Relaxed structures from a DFT study of interstitial Cr inside the layer in free-standing monolayer 2H-MoTe2

They can include metastable forms and reference structures, such as a clean host or a free molecule. Learned potentials proposed many of the starting structures, and made any amorphous part.

A slab (CrMo36Te72, charge -1, net moment 1 μB), relaxed in r2SCAN+rVV10:
109
Lattice="21.2375 0 0 -10.6187 18.3922 0 0 0 20" pbc="T T F"
Te -1.766 5.28 8.092
Te -8.696 17.287 8.089
Te 5.168 17.289 8.091
Te 3.555 2.024 8.209
Te 7.092 2.045 8.202
Te 10.614 2.045 8.202
Te 14.151 2.025 8.208
Te 1.76 5.132 8.209
Te 5.304 5.106 8.218
Te 8.853 5.113 8.206
Te 12.401 5.106 8.219
Te 15.945 5.132 8.208
Te -3.547 8.223 8.209
Te 0.015 8.224 8.207
Te 3.547 8.184 8.203
Te 7.085 8.175 8.206
Te 10.62 8.175 8.205
Te 14.159 8.185 8.203
Te -5.297 11.247 8.195
Te 1.765 11.247 8.196
Te 5.308 11.235 8.202
Te 12.398 11.235 8.202
Te -1.766 11.258 8.199
Te 8.853 11.252 8.219
Te -7.04 14.274 8.208
Te -3.522 14.299 8.198
Te -0.009 14.3 8.198
Te 3.509 14.275 8.208
Te 7.059 14.308 8.208
Te 10.647 14.307 8.206
Te -5.258 17.358 8.206
Te -1.765 17.363 8.196
Te 1.728 17.359 8.208
Te 0.003 2.044 8.277
Te 17.704 2.045 8.278
Te 8.855 17.375 8.278
Mo 7.112 0.001 10
Mo 10.593 0.002 10
Cr 19.472 1.025 10
Mo 5.324 3.046 10
Mo 12.381 3.045 10
Mo 1.829 3.1 10
Mo 8.853 3.07 10
Mo 15.876 3.101 10.001
Mo -1.765 3.467 10.002
Mo 7.084 6.133 10
Mo 10.621 6.134 10
Mo -3.509 6.187 10.001
Mo -0.025 6.191 10.001
Mo 3.53 6.153 10
Mo 14.176 6.153 10
Mo -5.32 9.226 10
Mo -1.765 9.235 10
Mo 1.787 9.224 10
Mo 5.315 9.198 10
Mo 8.853 9.196 10
Mo 12.39 9.197 10
Mo -7.059 12.238 10
Mo 3.528 12.238 10
Mo -3.531 12.266 10
Mo -0.001 12.267 10
Mo 7.058 12.265 10
Mo 10.647 12.266 10
Mo -8.786 15.325 9.999
Mo -5.274 15.312 10
Mo -1.765 15.323 10
Mo 1.742 15.311 10
Mo 5.252 15.326 10
Mo 8.854 15.264 10
Mo -10.269 18.197 9.997
Mo 6.739 18.196 10.001
Mo -7.04 18.34 10
Mo 3.511 18.343 10
Te 0.001 2.046 11.724
Te 17.704 2.046 11.722
Te 8.853 17.375 11.723
Te 3.555 2.023 11.791
Te 7.092 2.045 11.798
Te 10.614 2.045 11.799
Te 14.151 2.025 11.793
Te 1.76 5.132 11.792
Te 5.304 5.106 11.782
Te 8.853 5.113 11.794
Te 12.401 5.106 11.782
Te 15.944 5.132 11.794
Te -3.547 8.224 11.792
Te 0.015 8.225 11.794
Te 3.547 8.185 11.798
Te 7.085 8.175 11.794
Te 10.62 8.175 11.795
Te 14.158 8.185 11.798
Te -5.297 11.247 11.805
Te 1.765 11.247 11.804
Te 5.308 11.235 11.799
Te 12.397 11.235 11.798
Te -1.766 11.258 11.802
Te 8.853 11.252 11.781
Te -7.041 14.275 11.791
Te -3.522 14.3 11.802
Te -0.009 14.3 11.802
Te 3.509 14.275 11.793
Te 7.059 14.308 11.792
Te 10.647 14.308 11.793
Te -5.259 17.358 11.793
Te -1.766 17.363 11.804
Te 1.728 17.359 11.792
Te -1.766 5.282 11.911
Te -8.699 17.289 11.908
Te 5.167 17.288 11.91

A slab (CrMo36Te72, charge -1, net moment 5 μB), relaxed in r2SCAN+rVV10:
109
Lattice="21.2375 0 0 -10.6187 18.3922 0 0 0 20" pbc="T T F"
Te -1.763 5.243 8.144
Te 1.766 5.314 8.103
Te 6.97 14.23 8.138
Te -5.158 17.283 8.107
Te 5.209 17.31 8.142
Te 7.061 2.03 8.213
Te 10.617 2.049 8.2
Te 14.164 2.033 8.211
Te -0.04 2.196 8.231
Te 5.282 5.115 8.211
Te 8.838 5.103 8.217
Te 12.394 5.103 8.211
Te 15.944 5.107 8.212
Te -3.549 8.199 8.202
Te 3.541 8.226 8.206
Te 7.076 8.17 8.2
Te 10.616 8.171 8.21
Te 14.154 8.164 8.202
Te -0.013 8.256 8.202
Te -5.293 11.212 8.198
Te 5.281 11.225 8.195
Te 8.833 11.238 8.218
Te 12.396 11.231 8.209
Te -1.765 11.254 8.191
Te 1.754 11.261 8.19
Te -6.99 14.229 8.158
Te -3.501 14.27 8.21
Te -0.001 14.299 8.191
Te 3.498 14.286 8.211
Te -8.712 17.249 8.164
Te 8.707 17.294 8.197
Te -1.734 17.362 8.206
Te 1.751 17.366 8.201
Te 3.455 2.021 8.291
Te 17.743 2.014 8.27
Te 10.593 14.317 8.272
Mo 10.626 0.01 10
Mo 1.5 0.867 10
Mo 8.841 3.046 10
Mo 5.306 3.075 10
Mo 12.383 3.055 10
Mo 15.917 3.069 10
Mo -1.794 3.319 10
Mo 1.696 3.48 10
Mo 7.056 6.135 10
Mo 10.618 6.125 10
Mo 14.167 6.131 10
Mo -3.523 6.172 10
Mo 0.017 6.233 10
Mo 3.514 6.191 10
Mo -1.786 9.241 10
Mo 1.761 9.249 10
Mo 5.315 9.205 10
Mo 8.836 9.182 10
Mo 12.394 9.187 10
Mo 15.92 9.19 10
Mo -7.036 12.234 10
Mo -3.525 12.233 10
Mo 3.512 12.242 10
Mo 7.016 12.249 10
Mo 10.624 12.233 10
Mo -0.006 12.271 10
Mo -8.668 15.203 10
Mo 8.622 15.176 10
Mo -5.262 15.299 10
Mo -1.743 15.314 10
Mo 1.736 15.323 10
Mo 5.269 15.294 10
Cr 10.559 17.23 10
Mo -6.785 18.163 10
Mo 6.866 18.275 10
Mo -3.517 18.352 10
Mo 3.517 18.361 10
Te 3.455 2.021 11.709
Te 17.742 2.014 11.73
Te 10.593 14.317 11.728
Te 7.061 2.03 11.786
Te 10.617 2.049 11.8
Te 14.164 2.032 11.788
Te -0.04 2.196 11.769
Te 5.282 5.115 11.789
Te 8.838 5.103 11.783
Te 12.394 5.103 11.789
Te 15.944 5.107 11.788
Te -3.549 8.199 11.798
Te 3.541 8.226 11.794
Te 7.076 8.17 11.8
Te 10.616 8.171 11.79
Te 14.154 8.164 11.798
Te -0.013 8.256 11.798
Te -5.293 11.212 11.802
Te 5.281 11.225 11.804
Te 8.833 11.238 11.782
Te 12.396 11.231 11.791
Te -1.765 11.254 11.809
Te 1.754 11.261 11.81
Te -6.99 14.229 11.842
Te -3.501 14.27 11.79
Te -0.001 14.299 11.809
Te 3.498 14.286 11.789
Te -8.712 17.249 11.836
Te 8.707 17.294 11.803
Te -1.734 17.362 11.793
Te 1.751 17.366 11.799
Te -1.763 5.243 11.856
Te 1.766 5.314 11.897
Te 6.97 14.23 11.861
Te -5.158 17.283 11.893
Te 5.209 17.31 11.857

A slab (CrMo36Te72, charge -1, net moment 5 μB), relaxed in r2SCAN+rVV10:
109
Lattice="21.2375 0 0 -10.6187 18.3922 0 0 0 20" pbc="T T F"
Te 1.762 5.218 8.116
Te -1.752 5.276 8.095
Te -8.698 17.248 8.09
Te 5.154 17.286 8.093
Te 7.065 2.038 8.206
Te 10.605 2.041 8.196
Te 14.145 2.018 8.211
Te 5.288 5.118 8.206
Te 8.838 5.103 8.217
Te 12.395 5.097 8.218
Te 15.949 5.125 8.212
Te -3.547 8.215 8.204
Te 0.005 8.235 8.213
Te 3.55 8.2 8.214
Te 7.082 8.175 8.203
Te 10.617 8.164 8.206
Te 14.156 8.169 8.201
Te -5.295 11.224 8.195
Te 5.305 11.242 8.2
Te 8.847 11.241 8.217
Te 12.396 11.218 8.205
Te -1.766 11.257 8.195
Te 1.761 11.254 8.192
Te -7.022 14.24 8.194
Te -3.524 14.284 8.204
Te -0.015 14.298 8.194
Te 3.501 14.276 8.21
Te 7.052 14.301 8.206
Te 10.65 14.294 8.223
Te -5.246 17.319 8.152
Te -1.781 17.363 8.209
Te 1.714 17.356 8.206
Te 0.057 2.042 8.317
Te 3.51 2.004 8.283
Te 17.707 2.049 8.277
Te 8.82 17.347 8.26
Mo 10.587 0.008 10
Cr 19.486 0.997 9.997
Mo 8.843 3.045 10
Mo 12.37 3.038 10
Mo 5.329 3.085 10
Mo 15.878 3.091 10
Mo 1.813 3.344 10
Mo -1.75 3.459 9.999
Mo 7.058 6.137 10.001
Mo 10.616 6.126 10.001
Mo 14.172 6.142 10
Mo -3.497 6.189 10
Mo 0.005 6.189 10
Mo 3.511 6.15 10
Mo -1.779 9.24 10
Mo 1.779 9.239 10
Mo 5.326 9.212 10.001
Mo 8.85 9.187 10.001
Mo 12.39 9.18 10.001
Mo 15.916 9.205 10
Mo -7.052 12.22 10.001
Mo -3.533 12.249 10.001
Mo 3.523 12.239 10.001
Mo 10.639 12.242 10.001
Mo -0.004 12.269 10.001
Mo 7.057 12.262 10.001
Mo -8.738 15.281 10
Mo -5.283 15.305 10.001
Mo -1.768 15.312 10.001
Mo 1.73 15.31 10.001
Mo 5.247 15.323 10
Mo 8.834 15.266 10
Mo -10.301 18.077 10
Mo -6.972 18.221 10
Mo 6.731 18.199 9.999
Mo 3.496 18.332 10
Mo -3.561 18.369 10
Te 0.056 2.041 11.681
Te 3.509 2.004 11.716
Te 17.708 2.049 11.72
Te 8.82 17.348 11.739
Te 7.065 2.038 11.795
Te 10.605 2.041 11.805
Te 14.146 2.018 11.789
Te 5.288 5.118 11.795
Te 8.838 5.103 11.784
Te 12.396 5.097 11.782
Te 15.949 5.124 11.787
Te -3.547 8.215 11.797
Te 0.005 8.234 11.787
Te 3.55 8.2 11.787
Te 7.082 8.175 11.798
Te 10.617 8.164 11.796
Te 14.156 8.169 11.8
Te -5.295 11.224 11.806
Te 5.305 11.242 11.802
Te 8.847 11.241 11.785
Te 12.396 11.218 11.796
Te -1.766 11.256 11.806
Te 1.761 11.253 11.809
Te -7.023 14.24 11.807
Te -3.524 14.284 11.797
Te -0.015 14.298 11.807
Te 3.501 14.276 11.791
Te 7.053 14.301 11.795
Te 10.65 14.294 11.777
Te -5.246 17.319 11.849
Te -1.781 17.363 11.792
Te 1.715 17.356 11.795
Te 1.761 5.218 11.884
Te -1.752 5.276 11.904
Te -8.698 17.248 11.91
Te 5.155 17.286 11.906

A slab (CrMo36Te72, charge -1, net moment 3 μB), relaxed in HSE06:
109
Lattice="21.0747 0 0 -10.5374 18.2512 0 0 0 20" pbc="T T F"
Te -1.755 5.252 8.098
Te -8.623 17.146 8.099
Te 5.112 17.146 8.1
Te 3.54 2.007 8.217
Te 7.04 2.025 8.216
Te 10.524 2.025 8.216
Te 14.023 2.007 8.217
Te 1.753 5.103 8.217
Te 5.265 5.067 8.234
Te 8.782 5.072 8.222
Te 12.298 5.067 8.234
Te 15.811 5.103 8.216
Te 3.519 8.125 8.216
Te 7.028 8.11 8.222
Te 10.535 8.11 8.222
Te 14.045 8.125 8.215
Te -3.523 8.165 8.221
Te 0.013 8.165 8.221
Te 5.261 11.142 8.217
Te 12.303 11.142 8.216
Te -5.258 11.159 8.211
Te -1.755 11.171 8.215
Te 1.747 11.159 8.212
Te 8.782 11.158 8.235
Te -6.984 14.158 8.222
Te -3.496 14.186 8.215
Te -0.014 14.186 8.215
Te 3.473 14.158 8.223
Te 6.994 14.182 8.218
Te 10.569 14.182 8.217
Te -5.215 17.22 8.221
Te -1.755 17.225 8.212
Te 1.705 17.22 8.222
Te 0.035 2.047 8.278
Te 17.529 2.047 8.279
Te 8.782 17.197 8.28
Mo 7.058 -0.001 10.009
Mo 10.506 -0.001 10.009
Cr 19.319 1.014 9.985
Mo 5.288 3.019 10.006
Mo 8.782 3.044 10.009
Mo 12.275 3.019 10.006
Mo 1.835 3.087 9.999
Mo 15.728 3.087 9.998
Mo -1.755 3.442 9.995
Mo -3.488 6.145 10.002
Mo -0.023 6.146 10.002
Mo 3.503 6.111 10.006
Mo 7.029 6.085 10.009
Mo 10.534 6.086 10.009
Mo 14.061 6.111 10.005
Mo 5.272 9.124 10.01
Mo 8.782 9.121 10.01
Mo 12.291 9.124 10.009
Mo -5.284 9.154 10.008
Mo -1.755 9.165 10.008
Mo 1.772 9.154 10.009
Mo -7.007 12.139 10.009
Mo 3.496 12.139 10.009
Mo -3.507 12.17 10.01
Mo -0.005 12.171 10.011
Mo 6.996 12.162 10.007
Mo 10.567 12.163 10.007
Mo 8.782 15.118 10
Mo -8.717 15.199 10.003
Mo -5.234 15.19 10.008
Mo -1.755 15.202 10.011
Mo 1.723 15.189 10.009
Mo 5.205 15.199 10.004
Mo -10.19 18.052 9.995
Mo 6.679 18.051 9.996
Mo -6.982 18.198 10.003
Mo 3.472 18.2 10.003
Te 0.029 2.044 11.708
Te 17.535 2.045 11.708
Te 8.782 17.204 11.708
Te 3.534 2.006 11.787
Te 7.037 2.026 11.8
Te 10.526 2.026 11.8
Te 14.03 2.007 11.788
Te 1.749 5.098 11.788
Te 5.262 5.065 11.781
Te 8.782 5.072 11.797
Te 12.301 5.065 11.78
Te 15.814 5.098 11.787
Te 3.517 8.122 11.8
Te 7.028 8.11 11.797
Te 10.536 8.11 11.797
Te 14.046 8.122 11.8
Te -3.523 8.159 11.791
Te 0.012 8.159 11.792
Te 5.262 11.144 11.801
Te 12.302 11.143 11.8
Te -5.259 11.158 11.807
Te -1.756 11.169 11.805
Te 1.748 11.158 11.808
Te 8.782 11.161 11.781
Te -6.988 14.161 11.791
Te -3.498 14.187 11.805
Te -0.013 14.187 11.806
Te 3.477 14.161 11.792
Te 6.997 14.187 11.789
Te 10.566 14.187 11.789
Te -5.22 17.222 11.792
Te -1.755 17.227 11.807
Te 1.71 17.223 11.792
Te -1.756 5.243 11.9
Te -8.63 17.15 11.901
Te 5.119 17.151 11.902

A slab (CrMo36Te72, charge -1, net moment 1 μB), relaxed in HSE06:
109
Lattice="21.0747 0 0 -10.5374 18.2512 0 0 0 20" pbc="T T F"
Te -1.756 5.229 8.114
Te -8.622 17.145 8.083
Te 5.114 17.148 8.097
Te 3.532 2.008 8.208
Te 7.038 2.027 8.204
Te 10.528 2.026 8.206
Te 14.034 2.006 8.213
Te 1.745 5.099 8.217
Te 5.261 5.068 8.226
Te 8.782 5.073 8.211
Te 12.303 5.066 8.226
Te 15.821 5.096 8.219
Te 3.517 8.122 8.209
Te 7.028 8.111 8.212
Te 10.536 8.111 8.211
Te 14.048 8.121 8.209
Te -3.52 8.157 8.219
Te 0.01 8.156 8.22
Te 5.262 11.144 8.208
Te 12.301 11.144 8.206
Te -5.258 11.156 8.202
Te -1.755 11.167 8.205
Te 1.747 11.156 8.203
Te 8.781 11.162 8.225
Te -6.984 14.158 8.208
Te -3.496 14.185 8.201
Te -0.014 14.185 8.203
Te 3.473 14.159 8.212
Te 6.997 14.19 8.211
Te 10.564 14.19 8.209
Te -5.217 17.221 8.208
Te -1.755 17.226 8.199
Te 1.707 17.221 8.212
Te 0.017 2.032 8.288
Te 17.553 2.024 8.284
Te 8.777 17.221 8.281
Mo 7.057 -0.001 9.995
Mo 10.506 -0.001 9.997
Cr 19.323 1.019 9.997
Mo 5.285 3.018 9.995
Mo 8.782 3.045 9.997
Mo 12.279 3.018 9.998
Mo 1.829 3.083 9.998
Mo 15.739 3.08 10.002
Mo -1.753 3.433 10.031
Mo -3.484 6.143 10.009
Mo -0.026 6.141 10.008
Mo 3.5 6.109 10.001
Mo 7.029 6.086 9.998
Mo 10.536 6.085 9.998
Mo 14.064 6.109 10.001
Mo 5.272 9.124 10
Mo 8.782 9.123 9.999
Mo 12.292 9.124 9.999
Mo -5.283 9.152 10.001
Mo -1.756 9.164 10.003
Mo 1.772 9.152 10.002
Mo -7.008 12.141 9.997
Mo 3.496 12.14 9.999
Mo -3.506 12.17 9.999
Mo -0.005 12.17 10
Mo 6.998 12.167 9.998
Mo 10.566 12.167 9.996
Mo 8.782 15.134 9.994
Mo -8.714 15.203 9.989
Mo -5.234 15.189 9.994
Mo -1.756 15.202 9.997
Mo 1.722 15.189 9.998
Mo 5.202 15.201 9.996
Mo -10.196 18.058 9.97
Mo 6.686 18.056 9.992
Mo -6.987 18.199 9.99
Mo 3.473 18.197 9.997
Te 0.017 2.037 11.707
Te 17.545 2.03 11.713
Te 8.777 17.235 11.712
Te 3.533 2.003 11.781
Te 7.037 2.026 11.788
Te 10.527 2.026 11.789
Te 14.031 2.005 11.784
Te 1.75 5.095 11.789
Te 5.263 5.063 11.771
Te 8.782 5.072 11.785
Te 12.301 5.064 11.772
Te 15.815 5.095 11.789
Te 3.519 8.122 11.793
Te 7.029 8.11 11.786
Te 10.536 8.111 11.786
Te 14.045 8.123 11.792
Te -3.524 8.164 11.79
Te 0.013 8.163 11.789
Te 5.263 11.146 11.79
Te 12.301 11.146 11.789
Te -5.26 11.16 11.796
Te -1.756 11.172 11.796
Te 1.748 11.159 11.797
Te 8.783 11.164 11.771
Te -6.988 14.164 11.779
Te -3.499 14.188 11.792
Te -0.015 14.187 11.793
Te 3.475 14.161 11.783
Te 6.998 14.194 11.781
Te 10.567 14.195 11.778
Te -5.223 17.222 11.778
Te -1.757 17.227 11.794
Te 1.707 17.221 11.783
Te -1.756 5.253 11.917
Te 5.119 17.149 11.894
Te -8.64 17.155 11.884

A slab (CrMo36Te72, charge -1, net moment 5 μB), relaxed in HSE06:
109
Lattice="21.0747 0 0 -10.5374 18.2512 0 0 0 20" pbc="T T F"
Te -1.74 5.214 8.149
Te 1.762 5.293 8.111
Te 6.906 14.106 8.146
Te -5.101 17.143 8.114
Te 5.15 17.165 8.136
Te 7.019 2.016 8.22
Te 10.541 2.029 8.206
Te 14.055 2.008 8.219
Te 5.254 5.081 8.216
Te 8.78 5.062 8.224
Te 12.307 5.058 8.218
Te 15.832 5.062 8.221
Te -3.518 8.137 8.208
Te 7.027 8.104 8.206
Te 10.541 8.1 8.216
Te 14.053 8.094 8.21
Te -0.009 8.204 8.204
Te 3.52 8.168 8.215
Te -5.248 11.12 8.202
Te 5.239 11.133 8.199
Te 8.764 11.14 8.228
Te 12.308 11.132 8.215
Te -1.75 11.167 8.199
Te 1.741 11.175 8.196
Te -6.93 14.113 8.171
Te -3.467 14.154 8.212
Te -0.003 14.188 8.197
Te 3.466 14.169 8.219
Te -8.618 17.118 8.183
Te 8.608 17.137 8.204
Te -1.715 17.227 8.213
Te 1.733 17.227 8.205
Te 3.449 2.014 8.293
Te 17.607 1.987 8.284
Te -0.029 2.198 8.253
Te 10.513 14.18 8.269
Mo 10.547 0.007 10
Mo 1.531 0.893 10
Mo 8.783 3.021 10
Mo 12.29 3.025 10
Mo 15.792 3.038 10
Mo 5.283 3.061 10
Mo -1.789 3.309 10
Mo 1.701 3.477 10
Mo -3.49 6.131 10
Mo 3.507 6.149 10
Mo 7.01 6.087 10
Mo 10.546 6.074 10
Mo 14.066 6.077 10
Mo 0.03 6.21 10
Mo 5.282 9.135 10
Mo 8.773 9.102 10
Mo 12.305 9.107 10
Mo 15.804 9.118 10
Mo -1.769 9.17 10
Mo 1.748 9.183 10
Mo -6.977 12.127 10
Mo -3.498 12.138 10
Mo 3.485 12.141 10
Mo 6.956 12.142 10
Mo 10.547 12.122 10
Mo -0.004 12.178 10
Mo 8.555 15.018 10
Mo -8.611 15.064 10
Mo -5.202 15.176 10
Mo -1.731 15.192 10
Mo 1.718 15.202 10
Mo 5.218 15.173 10
Cr 10.473 17.144 10
Mo -6.702 18.026 10
Mo 6.773 18.11 10
Mo -3.479 18.216 10
Mo 3.481 18.208 10
Te 3.449 2.013 11.707
Te 17.607 1.987 11.716
Te -0.029 2.198 11.747
Te 10.513 14.18 11.731
Te 7.019 2.016 11.78
Te 10.541 2.029 11.794
Te 14.055 2.008 11.781
Te 5.254 5.081 11.784
Te 8.78 5.062 11.776
Te 12.307 5.058 11.782
Te 15.832 5.062 11.779
Te -3.518 8.137 11.792
Te 7.027 8.104 11.794
Te 10.541 8.1 11.784
Te 14.053 8.094 11.79
Te -0.009 8.204 11.797
Te 3.52 8.168 11.785
Te -5.248 11.12 11.797
Te 5.239 11.133 11.801
Te 8.765 11.14 11.772
Te 12.308 11.132 11.785
Te -1.751 11.167 11.801
Te 1.741 11.175 11.804
Te -6.93 14.113 11.829
Te -3.467 14.154 11.788
Te -0.003 14.188 11.803
Te 3.466 14.169 11.782
Te -8.618 17.118 11.817
Te 8.608 17.138 11.796
Te -1.715 17.227 11.787
Te 1.733 17.227 11.795
Te -1.74 5.214 11.851
Te 1.762 5.293 11.889
Te 6.906 14.106 11.854
Te -5.101 17.143 11.886
Te 5.15 17.165 11.864

A slab (CrMo36Te72, charge -1, net moment 5 μB), relaxed in HSE06:
109
Lattice="21.0747 0 0 -10.5374 18.2512 0 0 0 20" pbc="T T F"
Te -1.735 5.247 8.105
Te 1.756 5.196 8.121
Te -8.618 17.105 8.1
Te 5.105 17.149 8.101
Te 7.018 2.021 8.217
Te 10.522 2.025 8.207
Te 14.028 2.004 8.22
Te 5.254 5.085 8.219
Te 8.772 5.065 8.235
Te 12.299 5.061 8.233
Te 15.822 5.096 8.22
Te 3.529 8.147 8.228
Te 7.032 8.116 8.218
Te 10.538 8.103 8.222
Te 14.048 8.112 8.216
Te -3.518 8.157 8.217
Te 0.009 8.181 8.225
Te -5.249 11.137 8.211
Te 12.306 11.13 8.221
Te -1.75 11.173 8.213
Te 1.749 11.17 8.208
Te 5.264 11.155 8.213
Te 8.781 11.153 8.233
Te -6.957 14.125 8.208
Te -3.491 14.172 8.219
Te -0.013 14.188 8.21
Te 3.472 14.165 8.225
Te 6.994 14.182 8.216
Te 10.576 14.175 8.234
Te -5.196 17.182 8.158
Te -1.767 17.229 8.227
Te 1.698 17.222 8.219
Te 0.083 2.033 8.321
Te 3.5 1.992 8.297
Te 17.553 2.047 8.279
Te 8.748 17.187 8.263
Mo 10.506 0.01 10.008
Cr 19.341 0.989 9.987
Mo 8.779 3.019 10.008
Mo 12.271 3.014 10.006
Mo 5.305 3.067 10.005
Mo 15.745 3.077 9.998
Mo 1.815 3.34 9.997
Mo -1.734 3.434 9.994
Mo -3.474 6.145 10.002
Mo 3.491 6.114 10.005
Mo 7.006 6.096 10.009
Mo 10.537 6.081 10.009
Mo 14.065 6.1 10.006
Mo 0.011 6.154 10.002
Mo 5.291 9.145 10.01
Mo 8.784 9.116 10.011
Mo 12.296 9.111 10.01
Mo 15.797 9.136 10.009
Mo -1.763 9.171 10.008
Mo 1.769 9.174 10.009
Mo -6.991 12.124 10.01
Mo 3.497 12.145 10.01
Mo 10.562 12.146 10.008
Mo -3.503 12.155 10.011
Mo 0 12.177 10.011
Mo 7 12.165 10.008
Mo 8.766 15.133 10.001
Mo -8.66 15.153 10.004
Mo -5.233 15.186 10.008
Mo -1.752 15.193 10.011
Mo 1.716 15.193 10.009
Mo 5.206 15.203 10.003
Mo -10.219 17.924 9.996
Mo -6.898 18.077 10.002
Mo 6.677 18.06 9.995
Mo -3.535 18.23 10.008
Mo 3.464 18.194 10.002
Te 0.079 2.031 11.665
Te 3.494 1.993 11.705
Te 17.558 2.045 11.708
Te 8.748 17.194 11.727
Te 7.015 2.022 11.797
Te 10.525 2.026 11.807
Te 14.034 2.005 11.783
Te 5.251 5.083 11.793
Te 8.771 5.064 11.783
Te 12.302 5.059 11.781
Te 15.826 5.09 11.784
Te 3.527 8.143 11.788
Te 7.031 8.115 11.802
Te 10.538 8.102 11.799
Te 14.049 8.108 11.801
Te -3.517 8.151 11.796
Te 0.008 8.175 11.788
Te -5.25 11.136 11.81
Te 12.305 11.132 11.798
Te -1.75 11.17 11.808
Te 1.75 11.169 11.812
Te 5.265 11.157 11.805
Te 8.781 11.155 11.784
Te -6.961 14.128 11.807
Te -3.493 14.173 11.802
Te -0.012 14.19 11.811
Te 3.476 14.168 11.79
Te 6.997 14.188 11.792
Te 10.573 14.181 11.774
Te -1.767 17.232 11.791
Te 1.703 17.225 11.794
Te -1.735 5.238 11.892
Te 1.752 5.189 11.882
Te -8.625 17.111 11.9
Te -5.202 17.186 11.854
Te 5.113 17.155 11.899

A slab (CrMo36Te72, charge -1, net moment 1 μB), relaxed in HSE06:
109
Lattice="21.0747 0 0 -10.5374 18.2512 0 0 0 20" pbc="T T F"
Te -1.742 5.243 8.1
Te 1.746 5.197 8.143
Te -8.641 17.101 8.08
Te 5.132 17.163 8.096
Te 7.013 2.021 8.199
Te 10.515 2.028 8.205
Te 14.027 2.016 8.217
Te 5.234 5.065 8.229
Te 8.759 5.063 8.223
Te 12.288 5.064 8.225
Te 15.81 5.097 8.212
Te 7.017 8.107 8.208
Te 10.526 8.099 8.21
Te 14.041 8.115 8.211
Te -3.523 8.152 8.217
Te 0.009 8.186 8.215
Te 3.522 8.154 8.212
Te -5.256 11.147 8.201
Te 8.773 11.143 8.228
Te 12.298 11.128 8.208
Te -1.752 11.176 8.208
Te 1.751 11.178 8.199
Te 5.261 11.155 8.201
Te -6.983 14.145 8.233
Te -3.489 14.178 8.2
Te -0.004 14.198 8.203
Te 3.486 14.174 8.219
Te 7.002 14.183 8.216
Te 10.557 14.154 8.204
Te -5.212 17.196 8.187
Te -1.762 17.231 8.217
Te 1.715 17.235 8.215
Te 0.082 2.038 8.307
Te 3.478 1.975 8.293
Te 17.556 2.055 8.285
Te 8.781 17.193 8.273
Mo 7.027 0 10
Mo 10.515 0.009 10
Cr 19.345 1.01 10.001
Mo 5.293 3.023 10
Mo 8.765 3.024 10
Mo 12.268 3.021 10
Mo 15.738 3.09 10
Mo 1.806 3.308 10
Mo -1.727 3.448 10
Mo -3.495 6.126 10
Mo 3.475 6.141 10
Mo 7 6.091 10
Mo 10.526 6.079 10
Mo 14.057 6.098 10
Mo -0.008 6.167 10
Mo 5.281 9.147 10
Mo 8.772 9.105 10
Mo 12.28 9.111 10
Mo 15.793 9.143 10
Mo -1.76 9.169 10
Mo 1.769 9.181 10
Mo 10.557 12.147 10
Mo 14.069 12.112 10
Mo -3.507 12.167 10
Mo 0.004 12.184 10
Mo 3.503 12.151 10
Mo 6.992 12.163 10
Mo 8.79 15.109 10
Mo -5.206 15.191 10
Mo -1.751 15.192 10
Mo 1.732 15.204 10
Mo 5.226 15.212 10
Mo 12.315 15.159 10
Mo -10.189 17.963 10
Mo -6.987 18.056 10
Mo 6.691 18.061 10
Mo 3.487 18.216 10
Te 0.082 2.038 11.693
Te 3.477 1.975 11.707
Te 17.556 2.055 11.715
Te 8.781 17.193 11.727
Te 7.013 2.021 11.801
Te 10.515 2.028 11.796
Te 14.028 2.016 11.783
Te 5.234 5.065 11.771
Te 8.759 5.063 11.778
Te 12.289 5.064 11.776
Te 15.81 5.097 11.788
Te 7.017 8.107 11.793
Te 10.526 8.099 11.79
Te 14.041 8.115 11.789
Te -3.523 8.152 11.783
Te 0.009 8.186 11.785
Te 3.521 8.154 11.789
Te -5.256 11.147 11.8
Te 8.773 11.144 11.772
Te 12.298 11.128 11.793
Te -1.752 11.176 11.793
Te 1.751 11.178 11.801
Te 5.261 11.155 11.799
Te -6.983 14.145 11.767
Te -3.489 14.178 11.801
Te -0.004 14.198 11.798
Te 3.486 14.174 11.781
Te 7.002 14.183 11.784
Te 10.556 14.155 11.796
Te -5.212 17.197 11.813
Te -1.762 17.231 11.783
Te 1.715 17.235 11.785
Te -1.742 5.243 11.9
Te 1.746 5.197 11.857
Te -8.641 17.101 11.92
Te 5.133 17.163 11.904
